Relaxed structures: W(110) on LaScO3(100) (orthorhombic perovskite structure)

The metal film is strained to fit the substrate, and the learned potential PET-MAD placed it. DFT then relaxed the substrate's upper half and the film's two nearest planes, with the rest of the film rigid.

The substrate's slab alone (8 La, 24 O and 8 Sc atoms), relaxed in r2SCAN+rVV10:
40
Lattice="0 5.6646 0 -8.0714 0 0 0 0 29.9206" pbc="T T F"
O -7.952 0.891 5.5
O -4.155 0.891 5.501
O -6.054 3.338 6.114
La -2.018 0.109 6.211
Sc -7.97 2.668 6.434
Sc -4.138 2.668 6.433
O -2.018 2.457 6.499
La -6.055 5.635 6.536
O -3.653 4.466 7.526
O -0.382 4.466 7.526
O -7.659 1.718 8.153
O -4.447 1.719 8.154
La -2.019 2.933 8.971
O -6.054 5.099 9.076
Sc -8.049 5.636 9.234
Sc -4.059 5.636 9.233
O -2.018 0.529 9.326
La -6.054 2.774 9.602
O -3.618 3.99 10.446
O -0.418 3.99 10.446
O -7.654 1.158 10.974
O -4.453 1.158 10.974
La -2.019 5.606 11.819
O -6.054 3.361 12.096
Sc -4.013 2.803 12.186
Sc -0.024 2.803 12.186
O -2.019 2.267 12.344
La -6.053 0.102 12.449
O -0.414 4.549 13.267
O -3.626 4.551 13.266
O -7.69 1.632 13.892
O -4.419 1.633 13.892
La -2.018 2.802 14.883
O -6.054 5.29 14.921
Sc -3.935 5.5 14.987
Sc -0.102 5.5 14.986
La -6.054 2.941 15.206
O -2.018 0.505 15.306
O -3.917 3.723 15.918
O -0.119 3.723 15.918

The strained film alone (24 W atoms), relaxed in r2SCAN+rVV10:
24
Lattice="0 5.6646 0 -8.0714 0 0 0 0 29.9206" pbc="T T F"
W -3.906 0.108 18.296
W -1.215 1.052 18.296
W -6.596 1.996 18.296
W -3.906 2.94 18.296
W -1.215 3.884 18.296
W -6.596 4.828 18.296
W -7.941 0.107 20.366
W -5.25 1.051 20.366
W -2.56 1.995 20.366
W -7.941 2.939 20.366
W -5.25 3.883 20.366
W -2.56 4.827 20.366
W -3.905 0.107 22.551
W -1.214 1.051 22.551
W -6.595 1.995 22.551
W -3.905 2.939 22.551
W -1.214 3.883 22.551
W -6.595 4.827 22.551
W -7.941 0.107 24.786
W -5.25 1.051 24.786
W -2.56 1.995 24.786
W -7.941 2.939 24.786
W -5.25 3.883 24.786
W -2.56 4.827 24.786
